Relaxed structures: amorphous SiO2/HfO2 with an oxide layer of 50% B and 50% Ta

Each slab has the added oxide between SiO2 below and HfO2 above. Learned potentials melted, quenched and relaxed it. DFT then relaxed only its middle, for up to 12 steps.

A slab (B4Hf24O112Si24Ta4), relaxed in r2SCAN:
168
Lattice="10.5 0 0 0 10.5 0 0 0 29" pbc="T T F"
O 4.976 3.59 5.167
O 7.311 4.863 5.218
O 5.118 6.359 5.227
O 6.064 8.851 5.279
O 5.819 0.955 5.368
O 8.28 0.032 5.499
O 0.345 1.408 5.545
O 8.697 2.614 5.473
O 3.318 1.573 5.645
Si 5.746 4.946 5.683
Si 4.845 2.131 5.919
O 3.46 8.271 5.882
Si 6.719 10.214 5.904
Si 9.296 1.217 6.049
Si 8.514 4.124 6.03
O 9.864 5.05 5.976
Si 5.002 7.804 5.957
Si 1.825 1.175 6.223
O 1.703 10.051 6.228
O 1.164 7.209 6.434
Si 2.095 8.552 6.709
Si 0.31 5.913 7.008
O 5.679 4.941 7.316
O 5.481 2.404 7.429
O 1.847 2.175 7.511
O 7.958 3.794 7.527
O 6.62 9.999 7.541
O 5.318 7.782 7.556
O 9.252 0.925 7.678
O 1.253 4.799 7.74
Si 6.4 3.652 8
O 9.771 6.56 8.033
O 2.117 8.838 8.307
Si 1.799 3.466 8.489
Si 5.643 9.071 8.49
O 8.858 8.914 8.707
O 4.357 10.012 8.808
Si 8.989 0.019 8.989
Si 9.391 7.48 9.254
Si 2.875 9.781 9.376
O 3.028 3.937 9.502
O 6.48 3.667 9.574
O 2.35 0.754 9.738
O 0.765 2.827 9.652
O 10.364 0.228 9.784
O 7.798 0.556 9.962
O 8.246 6.665 10.043
O 6.083 8.531 9.95
O 0.216 7.542 10.184
Si 0.932 1.333 10.274
O 3.431 6.269 10.644
O 2.778 8.942 10.721
Si 3.415 4.662 10.941
Si 6.396 3.74 11.173
Si 7.427 0.796 11.543
O 4.862 4.157 11.474
Si 3.138 7.605 11.512
Si 8.074 6.346 11.621
Si 6.005 8.564 11.587
O 6.748 2.257 11.722
O 7.425 4.863 11.777
Si 0.212 7.62 11.8
O 0.794 1.18 11.888
O 6.399 10.098 12.003
O 10.212 9.107 12.12
O 2.427 4.452 12.219
O 7.082 7.504 12.168
O 4.564 8.044 12.188
O 9.556 6.562 12.319
O 1.732 7.341 12.348
O 8.765 0.718 12.453
Si 10.273 0.143 12.634
B 2.064 4.834 13.498
O 0.863 4.38 13.948
O 0.318 10.442 14.133
O 2.834 5.671 14.309
O 5.944 8.695 14.488
O 6.814 1.384 14.666
O 7.109 6.715 15.006
B 0.124 4.215 15.083
O 9.335 4.8 15.113
B 5.949 7.44 15.089
O 8.666 9.873 15.282
O 1.726 8.416 15.378
Ta 6.851 10.053 15.421
B 5.953 1.889 15.619
Ta 2.666 6.875 15.834
Ta 0.049 9.496 15.754
O 4.894 7.095 15.904
O 5.749 3.15 16.036
O 0.48 3.478 16.142
Ta 8.558 6.151 16.128
O 9.663 7.616 16.149
O 5.407 0.723 16.259
O 1.189 6.073 16.493
O 0.849 0.376 16.599
O 6.721 9.228 17.177
O 7.207 5.915 17.508
O 3.103 6.956 17.772
O 9.576 5.473 17.901
O 9.452 9.496 17.898
Hf 5.622 3.497 18.025
O 4.337 1.95 18.146
O 6.896 1.9 18.1
O 9.548 1.924 18.146
Hf 0.215 3.599 18.096
Hf 5.468 7.289 18.068
O 4.848 5.345 18.234
O 4.422 9.086 18.175
Hf 5.615 0.254 18.339
O 1.335 8.838 18.29
Hf 0.748 6.893 18.469
Hf 0.463 0.317 18.57
O 1.526 2.225 18.66
O 1.551 4.951 18.888
O 7.111 7.436 19.432
O 7.075 3.923 19.503
Hf 8.218 5.592 19.494
Hf 8.411 9.044 19.53
Hf 8.227 2.031 19.6
Hf 3.308 5.578 19.609
Hf 2.968 8.857 19.599
O 7.14 0.069 19.699
Hf 3.142 1.847 19.718
O 1.982 0.129 19.917
O 9.688 7.221 19.915
O 9.586 3.796 19.993
O 4.508 7.265 20.031
O 4.475 0.277 20.1
O 4.146 3.698 20.064
O 1.939 7.147 20.088
O 9.645 0.267 20.156
O 3.259 2 21.735
O 8.509 1.996 21.734
O 3.261 5.493 21.729
O 8.508 5.498 21.729
O 3.258 9.009 21.727
O 8.507 9.008 21.725
O 0.534 1.998 21.933
O 5.784 1.994 21.923
O 0.531 5.495 21.926
O 5.782 5.491 21.93
O 0.531 8.999 21.923
O 5.781 8.994 21.927
Hf 4.665 0.245 22.215
Hf 9.915 0.248 22.218
Hf 4.666 3.741 22.22
Hf 9.918 3.744 22.221
Hf 4.671 7.243 22.216
Hf 9.919 7.248 22.213
Hf 2.002 1.996 23.32
Hf 7.249 1.992 23.316
Hf 2.003 5.495 23.312
Hf 7.254 5.492 23.315
Hf 2.002 8.999 23.31
Hf 7.254 8.996 23.312
O 0.85 0.245 23.744
O 3.292 0.248 23.689
O 6.098 0.245 23.741
O 8.541 0.244 23.69
O 0.853 3.749 23.747
O 3.293 3.746 23.693
O 6.101 3.74 23.745
O 8.541 3.747 23.689
O 0.856 7.247 23.735
O 3.295 7.248 23.682
O 6.107 7.243 23.741
O 8.546 7.249 23.682

A slab (B4Hf24O112Si24Ta4), relaxed in r2SCAN:
168
Lattice="10.5 0 0 0 10.5 0 0 0 30" pbc="T T F"
O 4.485 0.013 5.167
O 4.401 7.62 5.23
O 4.502 2.638 5.714
O 2.312 8.982 5.807
Si 3.951 9.093 5.766
O 3.802 5.15 5.909
Si 5.057 1.201 6.164
O 6.688 1.162 6.329
O 2.048 3.235 6.542
Si 4.222 6.594 6.511
Si 3.596 3.694 6.558
O 0.42 6.954 6.944
Si 1.615 8.083 7.017
O 8.996 0.065 7.216
O 10.227 4.294 7.167
O 4.698 9.013 7.23
O 5.656 6.439 7.253
O 8.428 6.353 7.443
O 2.917 7.122 7.425
Si 7.608 0.792 7.645
Si 0.862 3.185 7.642
O 4.47 0.941 7.681
Si 9.959 5.845 7.683
O 0.477 1.61 7.825
O 0.916 9.347 7.817
Si 10.395 0.1 8.078
O 4.059 3.789 8.105
Si 6.963 6.134 8.145
O 6.933 4.547 8.436
Si 5.059 10.08 8.378
O 8.03 2.126 8.517
O 6.671 10.283 8.544
O 1.39 3.783 9.069
O 10.209 5.813 9.263
Si 7.161 3.227 9.352
O 6.863 6.946 9.548
Si 4.23 3.154 9.57
O 10.009 10.321 9.638
O 5.729 2.547 9.672
O 4.589 9.745 9.822
O 3.163 1.979 9.947
Si 0.675 4.828 10.12
O 4.087 4.279 10.746
O 3.017 8.013 10.732
O 7.85 3.574 10.771
O 1.708 5.834 10.817
O 8.366 8.599 10.883
Si 9.785 9.36 10.921
Si 7.558 7.21 10.992
O 0.443 8.23 11.122
Si 3.882 9.29 11.161
O 10.307 4.136 11.293
Si 2.671 1.559 11.43
O 8.564 6.037 11.433
Si 1.74 7.322 11.419
O 2.984 0.002 11.658
O 1.083 1.735 11.683
Si 8.777 4.467 11.75
O 6.465 7.188 12.187
O 9.767 10.353 12.193
Si 4.142 3.931 12.343
O 4.912 8.943 12.341
O 3.51 2.429 12.513
Si 0.284 0.925 12.844
B 5.36 7.717 12.753
O 5.646 3.988 12.867
O 2.074 7.234 13.006
O 3.219 4.914 13.226
O 8.54 4.252 13.352
O 7.35 1.553 13.643
O 1.412 0.179 13.687
O 4.678 7.02 13.719
Si 3.19 6.401 13.838
O 9.954 1.857 13.866
Hf 6.505 3.179 14.422
B 1.735 9.575 14.413
Si 8.602 1.323 14.623
O 3.031 9.422 14.732
O 0.704 8.757 14.819
O 0.623 5.337 14.888
O 4.973 2.308 15.166
Hf 9.175 5.035 15.153
O 8.915 10.341 15.207
Hf 4.128 0.504 15.322
O 8.96 7.015 15.327
O 6.024 10.096 15.299
O 2.74 6.328 15.432
O 7.041 4.966 15.561
O 8.221 2.395 15.82
B 1.428 5.935 15.766
O 2.267 1.42 15.915
Ta 9.631 8.685 15.873
O 6.029 7.63 16.728
O 9.412 4.329 16.995
Ta 6.403 9.603 17.029
O 1.144 6.177 17.097
O 4.446 10.361 17.14
O 4.726 5.077 17.224
Ta 6.543 5.901 17.173
O 0.145 8.581 17.413
O 8.204 8.824 17.36
Ta 1.805 2.059 17.537
O 1.897 3.946 17.567
O 7.314 0.696 17.848
Hf 3.103 6.08 17.887
O 10.425 2.173 17.987
Hf 8.364 2.51 18.016
O 3.698 2.218 18.115
O 6.834 3.911 18.115
O 8.156 6.346 18.257
Hf 0.201 4.689 18.531
O 1.964 0.317 18.641
O 3.629 7.736 18.644
Hf 4.879 3.659 19.004
Hf 9.529 7.984 18.966
O 5.682 9.484 18.968
Hf 4.105 0.449 19.101
O 5.873 6.189 19.136
O 3.424 5.028 19.581
O 0.233 6.365 19.648
O 5.697 1.572 19.728
O 9.042 4.062 19.696
B 1.183 10.357 19.713
O 8.516 1.667 20.037
O 0.756 9.089 19.975
Hf 7.12 0.084 20.114
Hf 7.431 5.372 20.107
O 8.834 9.482 20.129
O 1.04 3.685 20.189
Hf 4.968 7.701 20.187
O 0.82 0.812 20.646
O 3.774 2.655 20.65
O 6.145 3.938 20.569
O 8.643 6.966 20.806
O 3.531 10.309 20.856
O 6.478 8.755 21.044
Hf 10.112 2.56 21.096
Hf 2.677 4.143 21.573
O 3.65 7.547 21.552
O 6.171 6.293 21.754
Hf 5.434 2.494 21.88
Hf 10.274 6.066 21.875
Hf 10.12 9.641 21.866
O 6.268 0.452 22.013
O 1.723 5.823 22.158
Hf 2.626 0.732 22.393
O 9.816 4.156 22.439
O 9.775 0.988 22.536
Hf 7.489 7.775 22.474
O 1.874 2.66 22.565
O 7.296 2.863 22.731
O 4.508 4.284 22.667
O 1.341 9.787 22.697
O 0.254 7.697 22.945
Hf 2.346 7.855 22.948
O 8.431 9.454 23.092
O 4.343 1.474 23.217
O 8.552 6.197 23.181
O 3.463 9.588 23.649
Hf 5.382 10.039 23.63
Hf 8.064 1.112 23.651
Hf 5.15 5.997 23.69
O 5.948 8.067 23.801
Hf 8.189 4.239 23.866
O 3.396 6.728 24.192
O 6.534 4.998 24.664
O 6.622 0.42 24.821
O 8.787 2.584 24.77

A slab (B4Hf24O112Si24Ta4), relaxed in r2SCAN:
168
Lattice="10.5 0 0 0 10.5 0 0 0 29" pbc="T T F"
O 0.985 2.749 5.13
O 1.237 5.369 5.257
O 4.037 5.784 5.328
O 2.121 0.061 5.504
O 10.129 0.573 5.505
O 2.299 7.861 5.482
O 9.185 4.072 5.713
Si 1.067 1.28 5.839
Si 0.334 4.105 5.827
O 6.572 4.59 5.816
Si 2.515 6.272 5.805
O 8.583 8.67 5.809
O 7.373 2.01 5.892
O 6.233 7.219 5.876
Si 5.492 5.781 6.142
Si 7.741 3.559 6.344
O 6.373 9.893 6.349
Si 1.964 9.177 6.379
Si 9.562 9.841 6.418
Si 7.108 8.425 6.508
Si 7.122 0.737 6.907
O 0.416 9.106 6.929
O 8.574 0.166 7.434
O 1.441 1.63 7.408
O 0.587 4.054 7.428
O 2.531 6.176 7.423
O 5.068 5.57 7.702
O 2.905 9.26 7.705
O 7.752 3.458 7.999
O 3.155 3.699 7.973
Si 1.657 3.068 8.145
O 7.347 8.009 8.068
O 6.284 1.317 8.164
Si 3.575 5.255 8.257
Si 7.165 2.408 9.052
Si 2.567 9.297 9.33
Si 7.887 7.365 9.44
O 7.567 5.775 9.454
O 9.447 7.781 9.531
O 2.167 0.304 9.726
O 8.403 1.665 9.733
O 1.238 2.786 9.667
O 3.61 5.695 9.785
O 1.439 8.246 9.899
O 6.517 3.366 10.18
O 3.906 8.958 10.19
Si 1.363 1.424 10.556
Si 7.086 4.82 10.684
Si 0.111 7.707 10.655
O 7.215 7.845 10.836
O 10.456 0.748 10.957
Si 8.879 1.025 11.116
O 0.124 6.153 11.18
Si 4.192 5.604 11.291
O 5.785 5.401 11.427
O 7.987 10.219 11.372
O 8.369 4.747 11.685
O 2.161 1.906 11.849
Si 4.149 8.628 11.758
O 3.353 4.4 11.925
O 3.942 7.033 12.007
O 10.246 8.51 12.04
Si 7.162 8.984 11.979
O 5.578 9.258 12.178
O 8.677 2.067 12.322
Si 9.75 5.337 12.295
Si 3.053 2.983 12.641
O 3.047 9.259 12.787
O 0.238 4.182 12.868
O 4.425 2.241 12.967
O 7.781 8.61 13.453
B 8.158 1.952 13.569
O 9.371 6.297 13.592
O 7.095 1.091 13.791
Ta 9.973 8.201 13.936
B 2.696 8.551 13.902
O 2.207 3.427 13.966
B 1.099 4.221 13.951
O 1.443 7.932 14
Hf 5.147 1.427 14.571
O 8.762 2.647 14.577
O 9.52 9.822 14.693
O 0.854 5.076 14.993
O 3.474 8.269 14.98
O 5.56 9.948 15.128
Ta 7.453 9.853 15.191
O 3.301 0.759 15.32
O 0.718 1.676 15.724
O 5.401 2.946 15.662
Hf 2.123 6.658 15.826
O 10.24 7.393 15.819
Hf 9.357 5.512 15.897
O 7.549 6.025 15.894
O 3.687 5.578 15.991
O 7.845 0.855 16.259
Si 2.239 1.558 16.302
Ta 9.433 2.003 16.31
O 7.466 8.566 16.444
Hf 3.839 9.484 16.75
O 2.751 2.942 16.876
O 9.339 3.722 17.003
Hf 4.436 4.033 16.994
O 1.999 8.322 17.051
O 2.315 0.421 17.487
O 5.179 0.209 17.556
O 1.419 5.972 17.63
Hf 7.101 6.971 17.65
O 5.909 5.373 17.76
O 5.072 7.924 17.842
O 9.737 0.964 17.874
O 9.187 6.231 17.862
Hf 0.261 7.762 18.161
O 5.717 2.882 18.464
O 8.94 8.844 18.632
B 4.238 7.908 18.974
Hf 5.726 1.094 19.133
O 3.806 4.361 19.063
O 3.535 9.098 19.059
Hf 2.025 5.156 19.4
O 0.691 9.303 19.397
Ta 9.435 10.491 19.435
Hf 2.236 0.141 19.494
O 0.497 3.979 19.523
Hf 9.261 4.927 19.511
Hf 5.957 4.645 19.59
O 7.368 6.386 19.729
O 7.679 0.833 19.788
O 7.741 3.775 19.807
O 4.054 6.871 19.836
O 0.468 6.635 19.893
O 0.522 1.186 19.987
O 3.901 1.306 19.955
O 2.265 0.131 21.548
O 5.774 0.134 21.546
O 9.275 0.134 21.542
O 5.772 5.388 21.546
O 2.263 5.383 21.55
O 9.269 5.387 21.553
O 2.267 2.655 21.748
O 5.77 2.659 21.738
O 9.268 2.661 21.74
O 2.277 7.908 21.745
O 5.777 7.911 21.737
O 9.28 7.909 21.745
Hf 0.516 1.541 22.031
Hf 4.02 1.543 22.034
Hf 7.521 1.543 22.027
Hf 0.526 6.792 22.038
Hf 4.026 6.794 22.032
Hf 7.526 6.794 22.033
Hf 2.268 4.126 23.134
Hf 5.771 4.128 23.128
Hf 9.269 4.127 23.133
Hf 2.278 9.377 23.134
Hf 5.779 9.376 23.128
Hf 9.279 9.38 23.129
O 0.521 0.166 23.503
O 4.023 0.168 23.502
O 7.53 0.168 23.497
O 0.52 5.416 23.51
O 4.019 5.418 23.5
O 7.517 5.42 23.505
O 0.514 2.975 23.56
O 4.022 2.979 23.558
O 7.518 2.977 23.556
O 0.531 8.224 23.566
O 4.032 8.227 23.56
O 7.526 8.227 23.558

A slab (B4Hf24O112Si24Ta4), relaxed in r2SCAN:
168
Lattice="10.5 0 0 0 10.5 0 0 0 29" pbc="T T F"
O 5.09 1.649 5.235
O 3.092 10.142 5.217
O 2.459 2.173 5.25
O 7.808 2.2 5.5
O 2.63 7.328 5.524
Si 3.602 1.123 5.72
O 10.441 2.784 5.815
O 6.095 4.151 5.761
O 2.141 4.635 5.908
O 9.418 0.23 5.978
Si 6.279 2.517 5.952
O 0.182 6.115 5.97
Si 1.507 3.139 6.147
Si 3.26 8.761 6.067
Si 9.194 1.832 6.276
Si 1.749 6.162 6.3
O 4.846 8.746 6.291
O 8.343 5.433 6.407
O 9.32 8.074 6.535
O 6.265 6.781 6.707
Si 6.777 5.261 6.752
O 7.219 9.412 6.83
Si 9.443 6.507 6.906
Si 8.832 9.543 6.931
Si 6.088 8.315 7.197
O 3.617 1.126 7.351
O 2.619 8.9 7.545
O 6.202 2.205 7.55
O 1.699 2.822 7.742
O 8.988 1.961 7.901
O 1.749 6.509 7.908
O 6.53 4.688 8.252
Si 3.077 2.262 8.378
O 9.324 9.931 8.429
O 4.138 3.494 8.478
O 9.465 6.393 8.538
Si 5.746 3.326 8.629
Si 2.61 7.685 8.62
O 5.972 8.357 8.83
O 3.969 6.852 8.934
Si 9.467 0.929 9.046
O 2.717 1.758 9.854
Si 5.172 7.394 9.875
O 6.328 2.681 9.966
O 2.056 8.191 10.037
Si 9.34 6.579 10.15
O 9.989 1.283 10.416
O 5.982 6.203 10.564
O 8.731 8.004 10.742
O 8.41 5.442 10.819
O 0.315 6.442 10.772
O 4.579 8.227 11.108
O 4.306 0.303 11.164
Si 3.366 1.617 11.322
Si 1.265 7.63 11.347
Si 6.004 2.756 11.534
Si 7.017 5.571 11.628
O 4.4 2.818 11.663
O 0.406 8.927 11.826
Si 9.31 8.849 12.038
Si 4.685 9.516 12.029
O 6.579 4.115 12.111
O 6.702 1.583 12.342
O 8.582 10.26 12.26
O 2.309 1.57 12.517
O 2.005 6.983 12.614
O 6.137 9.563 12.701
Si 7.235 0.225 13.008
O 7.094 6.333 13.053
O 3.6 9.484 13.235
O 9.071 8.056 13.434
O 3.71 5.019 13.696
B 2.26 2.187 13.762
O 1.016 2.267 14.315
B 7.249 5.763 14.305
O 3.38 2.572 14.439
Hf 2.132 6.055 14.354
O 7.316 0.427 14.601
O 6.386 4.835 14.805
Si 9.368 7.426 14.869
Ta 4.63 4.034 15.023
O 0.987 4.542 14.956
Ta 3.221 9.305 15.039
B 0.532 3.263 15.131
O 8.323 6.19 15.085
O 0.427 7.28 15.192
O 3.207 7.517 15.283
O 1.517 9.922 15.375
O 5.351 2.422 16.066
O 10.085 2.876 16.056
O 8.943 8.533 16.099
O 4.557 10.001 16.153
Hf 6.384 0.731 16.314
O 3.949 5.196 16.271
Hf 0.459 9.201 16.893
B 7.891 8.388 17.057
O 6.972 9.326 17.201
O 0.076 0.45 17.756
O 7.782 1.347 17.763
O 2.211 8.635 17.762
Hf 9.55 2.513 17.883
O 7.898 7.297 17.921
O 0.185 4.51 18.046
O 10.494 7.446 18.022
O 5.433 0.716 18.212
O 2.904 0.793 18.179
O 2.91 4.02 18.195
O 5.437 4.058 18.187
O 8.286 4.265 18.192
O 4.893 7.653 18.192
Hf 4.249 5.696 18.31
Hf 4.125 9.55 18.392
Hf 4.188 2.412 18.565
Ta 9.49 5.898 18.614
Hf 1.388 0.63 19.542
O 0.385 2.423 19.455
Ta 6.961 0.695 19.587
Hf 6.845 4.103 19.616
Hf 1.521 4.187 19.585
Hf 1.409 7.823 19.62
Hf 6.589 7.763 19.569
O 5.718 5.909 19.786
O 2.863 6.043 19.823
O 0.378 9.434 19.888
O 5.592 9.525 19.872
O 5.679 2.337 19.987
O 8.168 2.302 20.045
O 0.287 5.975 20.039
O 8.024 9.633 19.976
O 2.871 2.465 20.12
O 8.196 5.991 20.071
O 2.931 9.385 20.055
O 1.755 0.717 21.693
O 7.005 0.711 21.705
O 1.75 4.212 21.694
O 7 4.206 21.707
O 1.753 7.714 21.695
O 7.002 7.702 21.706
O 4.284 0.711 21.889
O 9.533 0.709 21.899
O 4.28 4.215 21.891
O 9.527 4.206 21.907
O 4.282 7.714 21.891
O 9.53 7.708 21.902
Hf 3.167 2.462 22.172
Hf 8.416 2.456 22.194
Hf 3.166 5.963 22.175
Hf 8.416 5.957 22.193
Hf 3.167 9.463 22.175
Hf 8.419 9.459 22.189
Hf 0.508 0.71 23.284
Hf 5.75 0.71 23.286
Hf 0.508 4.207 23.286
Hf 5.749 4.211 23.287
Hf 0.506 7.71 23.285
Hf 5.749 7.71 23.287
O 1.801 9.465 23.65
O 1.803 2.463 23.651
O 4.604 2.462 23.702
O 7.046 2.457 23.666
O 9.861 2.456 23.719
O 1.802 5.961 23.652
O 4.604 5.964 23.707
O 7.047 5.955 23.666
O 9.862 5.961 23.715
O 4.603 9.461 23.709
O 7.045 9.459 23.656
O 9.86 9.461 23.715

A slab (B4Hf24O112Si24Ta4), relaxed in r2SCAN:
168
Lattice="10.5 0 0 0 10.5 0 0 0 29" pbc="T T F"
O 4.387 8.602 5.106
O 2.157 7.042 5.246
O 7.006 9.18 5.271
O 1.742 9.541 5.324
O 4.971 0.527 5.516
O 9.665 8.575 5.533
Si 2.89 8.423 5.681
Si 5.517 9.542 5.823
O 10.315 5.756 5.926
O 5.868 2.868 5.96
O 2.182 4.626 5.986
O 7.888 6.806 6.03
O 10.125 0.453 6.054
O 8.047 4.34 6.13
Si 8.16 8.385 6.105
Si 0.329 9.527 6.144
Si 1.388 6 6.223
O 3.144 2.26 6.269
Si 4.702 1.822 6.427
O 0.4 2.81 6.444
Si 8.85 5.644 6.594
Si 1.938 3.24 6.748
Si 7.188 3.207 6.852
Si 9.874 1.693 7.025
O 8.286 2.009 7.008
O 3.113 8.473 7.298
O 5.635 9.435 7.436
O 8.072 8.752 7.699
O 0.643 9.047 7.681
O 1.496 6.551 7.755
O 4.987 1.571 8.02
O 8.966 5.626 8.218
Si 1.843 8.073 8.223
O 1.97 3.516 8.333
O 6.578 3.609 8.322
O 10.328 1.296 8.51
Si 6.776 9.222 8.563
Si 5.517 2.7 9.086
O 4.354 3.747 9.39
O 7.044 10.499 9.415
O 6.166 8.074 9.49
Si 2.8 3.449 9.694
O 6.863 5.574 9.817
Si 8.494 5.719 9.775
O 1.992 8.319 9.796
Si 10.257 1.26 10.145
O 2.764 1.946 10.279
Si 5.894 6.756 10.332
O 6.146 2.108 10.466
O 4.315 6.535 10.472
O 9.316 4.61 10.588
O 0.538 10.428 10.605
Si 7.196 0.888 10.721
O 8.736 1.278 10.687
O 2.412 4.652 10.688
O 8.728 7.096 10.688
O 0.296 2.569 10.961
Si 1.784 9.454 10.95
O 3.15 10.319 11.11
B 3.298 1.165 11.272
Si 3.518 5.538 11.487
Si 9.992 3.742 11.78
O 6.555 7.072 11.817
B 7.998 7.401 11.812
O 6.777 0.093 12.067
O 4.728 4.625 12.095
O 3.94 1.688 12.348
O 1.57 8.739 12.37
O 8.768 3.311 12.741
O 2.684 6.247 12.664
O 0.566 4.455 12.761
O 8.271 7.992 12.959
Hf 4.709 3.165 13.344
O 4.335 8.282 13.328
B 7.225 0.158 13.39
O 8.239 0.977 13.726
Hf 6.288 8.052 13.727
Ta 2.569 8.076 13.857
Si 8.136 2.57 14.044
O 6.539 2.937 14.099
O 3.152 3.908 14.24
Ta 1.662 5.109 14.19
O 0.563 6.952 14.224
O 6.583 9.885 14.301
O 2.429 9.518 15.024
O 2.765 6.55 15.194
O 6.04 6.942 15.279
O 8.959 2.825 15.387
Si 10.168 7.322 15.547
O 9.638 8.864 15.534
O 0.855 4.298 15.611
O 8.865 6.332 15.697
O 4.651 0.486 16.536
O 0.225 0.567 16.553
Hf 0.06 2.725 16.61
B 5.714 7.154 16.596
Hf 2.624 0.198 16.698
O 8.071 0.248 16.758
O 2.181 2.224 16.815
Si 9.526 9.951 16.752
O 0.602 7.047 16.854
O 4.495 7.282 17.096
Ta 8.127 5.6 17.316
Hf 2.542 6.814 17.325
Ta 6.303 0.514 17.482
O 6.787 7.218 17.485
O 9.505 4.316 17.639
O 6.689 4.462 17.586
O 2.466 8.969 17.692
O 9.678 9.112 18.123
O 2.808 4.78 18.183
O 6.175 9.557 18.515
O 6.268 1.992 18.574
O 0.383 2.6 18.605
Hf 2.42 2.684 18.805
O 2.88 0.701 18.888
O 8.42 6.227 19.046
O 2.879 7.15 19.31
Hf 6.323 3.871 19.5
Hf 6.36 7.741 19.524
O 0.386 6.091 19.576
Hf 9.923 7.847 19.618
Hf 10.085 4.308 19.695
O 5.39 5.842 19.689
Hf 2.897 9.256 19.692
Hf 3.388 5.395 20.018
O 4.366 3.443 20.08
O 8.181 3.598 20.222
O 8.089 8.354 20.322
O 4.707 8.584 20.325
O 1.09 8.769 20.318
O 1.493 3.713 20.35
O 2.937 4.741 21.948
O 6.439 4.737 21.947
O 9.937 4.74 21.947
O 2.944 9.986 21.943
O 6.438 9.989 21.946
O 9.945 9.991 21.942
O 2.94 2.213 22.134
O 6.435 2.212 22.138
O 9.938 2.215 22.14
O 2.938 7.461 22.144
O 6.442 7.459 22.135
O 9.934 7.463 22.141
Hf 1.189 3.33 22.427
Hf 4.687 3.332 22.429
Hf 8.186 3.33 22.429
Hf 1.187 8.577 22.426
Hf 4.691 8.578 22.427
Hf 8.187 8.58 22.426
Hf 2.941 0.742 23.525
Hf 6.437 0.744 23.529
Hf 9.939 0.742 23.527
Hf 2.935 5.991 23.534
Hf 6.438 5.993 23.531
Hf 9.933 5.992 23.532
O 1.185 4.696 23.902
O 4.685 4.7 23.904
O 8.186 4.7 23.902
O 1.192 9.946 23.898
O 4.691 9.949 23.9
O 8.192 9.953 23.894
O 1.192 1.888 23.95
O 4.686 1.893 23.957
O 8.186 1.892 23.956
O 1.182 7.138 23.956
O 4.691 7.141 23.954
O 8.184 7.144 23.962
